Relaxed point defects in HfC2N4 (Pbcn)

Each is one defect in a periodic cell, named by the atoms that it adds and removes. Nearby atoms may have rearranged, and its site needn't be the most stable one. Unless it was free, the lattice is the bulk crystal's, which may come from another functional.

Cr in place of one Hf atom (C16CrHf7N32, charge +2), loosely relaxed in r2SCAN:
56
Lattice="0 -8.2534 -5.9465 0 8.2534 -5.9465 9.2236 0 -5.9465" pbc="T T T"
C 7.103 -1.116 -15.662
N 8.169 -0.528 -15.375
N 7.745 -2.283 -12.977
N 6.066 1.795 -12.835
C 6.747 -2.859 -12.653
C 7.098 1.232 -12.601
N 5.707 -3.461 -12.306
N 8.17 0.653 -12.337
N 3.364 3.36 -11.478
N 1.059 -0.527 -11.389
C 2.332 2.76 -11.182
C 2.125 -1.115 -11.101
N 3.135 -1.731 -10.887
N 1.281 2.181 -10.938
Hf 4.587 -3.149 -10.448
Hf 9.222 0.881 -10.411
Cr 0 0.991 -10.408
Hf 4.639 5.102 -10.368
N 7.943 -6.071 -9.877
N 7.73 2.268 -9.921
N 6.092 6.521 -9.928
N 6.11 -1.889 -9.833
C 6.891 -5.491 -9.634
C 7.106 -1.284 -9.551
C 6.731 2.853 -9.632
N 5.859 -4.893 -9.338
N 5.681 3.46 -9.304
N 8.14 -0.66 -9.238
N 1.018 0.706 -8.752
N 3.56 -3.523 -8.571
N 3.517 4.794 -8.511
C 2.089 1.29 -8.416
C 2.513 -2.892 -8.287
C 2.477 5.396 -8.164
N 3.09 1.835 -8.07
N 3.158 -6.459 -7.98
N 1.516 -2.274 -8.047
N 1.479 5.971 -7.84
Hf 0 -0.921 -7.523
Hf 4.614 -5.095 -7.431
Hf 4.613 3.248 -7.435
Hf 9.219 -0.922 -7.344
N 7.708 -2.271 -6.82
N 6.138 1.835 -6.797
C 6.712 -2.891 -6.58
C 7.14 1.29 -6.452
N 5.666 -3.523 -6.296
N 8.211 0.707 -6.117
N 1.087 -0.66 -5.632
N 3.543 3.46 -5.565
C 2.12 -1.284 -5.318
C 2.493 2.853 -5.238
N 3.117 -1.888 -5.033
N 1.493 2.268 -4.95
N 1.054 0.651 -2.535
C 2.126 1.23 -2.269

Cr in place of one Hf atom (C16CrHf7N32, atomic moments summing to 1.9 μB), loosely relaxed in r2SCAN:
56
Lattice="0 -8.2534 -5.9465 0 8.2534 -5.9465 9.2236 0 -5.9465" pbc="T T T"
N 8.141 -0.581 -15.379
Hf 9.208 -0.872 -13.505
N 7.736 -2.27 -12.976
N 6.031 1.768 -12.795
C 6.738 -2.844 -12.646
C 7.059 1.202 -12.558
N 5.699 -3.443 -12.291
N 8.125 0.617 -12.284
N 3.438 3.425 -11.51
N 1.085 -0.58 -11.383
C 2.385 2.795 -11.237
C 2.145 -1.172 -11.093
N 1.365 2.199 -11.011
N 3.17 -1.765 -10.877
Hf 4.622 -3.21 -10.42
Cr 0 0.942 -10.409
Hf 9.223 0.872 -10.412
Hf 4.604 5.046 -10.401
N 7.758 2.279 -9.895
N 6.054 6.488 -9.938
N 7.859 -6.054 -9.804
N 6.106 -1.862 -9.811
C 7.079 7.081 -9.722
C 6.839 -5.458 -9.579
C 6.752 2.865 -9.619
C 7.108 -1.267 -9.533
N 5.787 -4.827 -9.306
N 5.701 3.471 -9.311
N 8.15 -0.654 -9.226
N 1.034 0.725 -8.634
N 3.522 -3.519 -8.55
N 3.526 4.81 -8.525
C 2.471 -2.896 -8.279
C 2.091 1.31 -8.328
C 2.488 5.409 -8.171
N 3.192 -6.487 -8.021
N 1.467 -2.287 -8.048
N 3.118 1.856 -8.028
N 1.49 5.983 -7.841
Hf 4.616 -5.081 -7.432
Hf 4.614 3.207 -7.432
N 7.759 -2.284 -6.819
N 6.108 1.857 -6.843
C 6.755 -2.893 -6.589
C 7.136 1.312 -6.542
N 5.704 -3.518 -6.319
N 8.192 0.726 -6.236
N 1.076 -0.656 -5.643
N 3.523 3.469 -5.558
C 2.118 -1.27 -5.335
C 2.473 2.862 -5.251
N 3.121 -1.864 -5.057
N 1.467 2.277 -4.975
N 1.098 0.615 -2.585
C 2.164 1.2 -2.311
Hf 0.012 -0.876 -1.361

Cr in place of one Hf atom (C16CrHf7N32, charge -2, atomic moments summing to 3.4 μB), loosely relaxed in r2SCAN:
56
Lattice="0 -8.2534 -5.9465 0 8.2534 -5.9465 9.2236 0 -5.9465" pbc="T T T"
N 8.095 -0.597 -15.293
Hf 9.2 -0.874 -13.488
N 7.75 -2.311 -12.893
N 6.012 1.75 -12.791
C 6.737 -2.862 -12.576
C 7.037 1.188 -12.545
N 8.101 0.604 -12.258
N 5.681 -3.434 -12.24
N 1.133 -0.601 -11.47
N 3.504 3.491 -11.543
C 2.412 2.89 -11.256
C 2.184 -1.179 -11.155
N 1.398 2.324 -11.019
N 3.209 -1.752 -10.878
Hf 4.618 -3.221 -10.37
Cr 0.003 0.947 -10.407
Hf 4.599 5.035 -10.444
N 7.785 2.29 -9.853
N 6.019 6.505 -9.938
N 7.83 -5.926 -9.799
N 6.071 -1.813 -9.795
C 7.043 7.077 -9.661
C 6.813 -5.363 -9.56
C 6.784 2.899 -9.589
C 7.102 -1.257 -9.544
N 5.72 -4.765 -9.272
N 8.169 -0.68 -9.265
N 5.751 3.527 -9.297
N 3.544 4.821 -8.575
N 3.469 -3.524 -8.533
N 1.175 0.602 -8.435
C 2.401 -2.938 -8.262
C 2.201 1.229 -8.204
C 2.487 5.39 -8.24
N 3.213 -6.503 -8.022
N 1.374 -2.372 -8.025
N 3.215 1.865 -8.013
N 1.471 5.938 -7.925
Hf 4.611 -5.052 -7.434
Hf 4.61 3.214 -7.436
N 6.011 1.865 -6.859
N 7.848 -2.375 -6.842
C 7.024 1.227 -6.668
C 6.82 -2.939 -6.605
N 8.05 0.6 -6.437
N 5.751 -3.524 -6.335
N 1.054 -0.678 -5.605
N 3.478 3.526 -5.573
C 2.122 -1.253 -5.324
C 2.444 2.899 -5.28
N 3.153 -1.808 -5.073
N 1.443 2.293 -5.014
Hf 0.003 0.873 -4.463
N 1.125 0.604 -2.611
C 2.188 1.188 -2.323
Hf 0.03 -0.878 -1.378

Cr in place of one Hf atom (C16CrHf7N32, charge -1, atomic moments summing to 2.6 μB), loosely relaxed in r2SCAN:
56
Lattice="0 -8.2534 -5.9465 0 8.2534 -5.9465 9.2236 0 -5.9465" pbc="T T T"
Cr 9.223 0.898 -16.354
N 8.103 -0.597 -15.351
Hf 9.191 -0.862 -13.503
N 7.74 -2.285 -12.95
N 6.02 1.765 -12.785
C 6.743 -2.866 -12.628
C 7.047 1.202 -12.55
N 5.705 -3.468 -12.28
N 8.115 0.617 -12.272
N 3.468 3.465 -11.539
N 1.122 -0.597 -11.411
C 2.386 2.844 -11.265
C 2.181 -1.19 -11.119
N 1.374 2.263 -11.038
N 3.203 -1.782 -10.889
Hf 4.658 -3.244 -10.388
Hf 9.221 0.868 -10.41
Hf 4.573 5.01 -10.433
N 7.775 2.292 -9.877
N 6.022 6.472 -9.926
N 7.849 -5.989 -9.779
N 6.097 -1.832 -9.822
C 7.043 7.064 -9.697
C 6.837 -5.407 -9.551
C 6.765 2.876 -9.604
C 7.104 -1.251 -9.539
N 5.755 -4.787 -9.277
N 5.716 3.48 -9.3
N 8.151 -0.647 -9.228
N 1.059 0.696 -8.618
N 3.498 -3.51 -8.548
N 3.521 4.786 -8.537
C 2.445 -2.894 -8.281
C 2.114 1.281 -8.325
C 2.483 5.388 -8.189
N 1.434 -2.295 -8.053
N 3.204 -6.489 -8.031
N 3.142 1.834 -8.027
N 1.486 5.968 -7.867
Hf 4.618 -5.055 -7.432
Hf 4.615 3.189 -7.434
N 7.792 -2.293 -6.814
N 6.083 1.833 -6.843
C 6.781 -2.893 -6.586
C 7.111 1.281 -6.545
N 5.728 -3.508 -6.319
N 8.167 0.697 -6.251
N 1.075 -0.648 -5.64
N 3.509 3.478 -5.569
C 2.122 -1.253 -5.33
C 2.46 2.874 -5.265
N 3.129 -1.834 -5.046
N 1.45 2.289 -4.993
N 1.11 0.616 -2.596
C 2.178 1.201 -2.319
Hf 0.027 -0.866 -1.363

Cr in place of one Hf atom (C16CrHf7N32, charge +1, atomic moments summing to 1.2 μB), loosely relaxed in r2SCAN:
56
Lattice="0 -8.2534 -5.9465 0 8.2534 -5.9465 9.2236 0 -5.9465" pbc="T T T"
Cr 9.221 0.931 -16.332
N 8.128 -0.587 -15.361
Hf 9.211 -0.881 -13.498
N 7.75 -2.275 -12.962
N 6.043 1.791 -12.81
C 6.751 -2.853 -12.643
C 7.067 1.217 -12.574
N 5.709 -3.452 -12.3
N 8.13 0.623 -12.302
N 3.441 3.44 -11.518
N 1.082 -0.577 -11.386
C 2.384 2.807 -11.247
C 2.142 -1.17 -11.1
N 1.373 2.201 -11.027
N 3.167 -1.763 -10.886
Hf 4.618 -3.192 -10.422
Hf 4.591 5.051 -10.394
N 7.76 2.292 -9.904
N 6.045 6.482 -9.931
N 7.851 -6.071 -9.807
N 6.11 -1.878 -9.806
C 7.065 7.077 -9.707
C 6.834 -5.462 -9.585
C 6.757 2.878 -9.622
C 7.108 -1.273 -9.532
N 5.791 -4.825 -9.317
N 5.708 3.485 -9.309
N 8.144 -0.651 -9.226
N 3.526 -3.525 -8.552
N 1.037 0.725 -8.65
N 3.517 4.794 -8.517
C 2.478 -2.895 -8.278
C 2.096 1.309 -8.336
C 2.479 5.398 -8.167
N 3.189 -6.487 -8.009
N 1.477 -2.281 -8.045
N 3.12 1.849 -8.023
N 1.484 5.978 -7.839
Hf 4.595 -5.08 -7.417
Hf 4.62 3.206 -7.429
N 7.754 -2.279 -6.821
N 6.114 1.86 -6.841
C 6.752 -2.892 -6.586
C 7.14 1.307 -6.544
N 5.705 -3.52 -6.313
N 8.192 0.718 -6.233
N 1.079 -0.651 -5.648
N 3.519 3.483 -5.553
C 2.115 -1.274 -5.336
C 2.47 2.874 -5.245
N 3.111 -1.879 -5.059
N 1.467 2.285 -4.968
Hf 0.005 0.876 -4.458
N 1.101 0.608 -2.582
C 2.164 1.196 -2.306
Hf 0.012 -0.883 -1.378
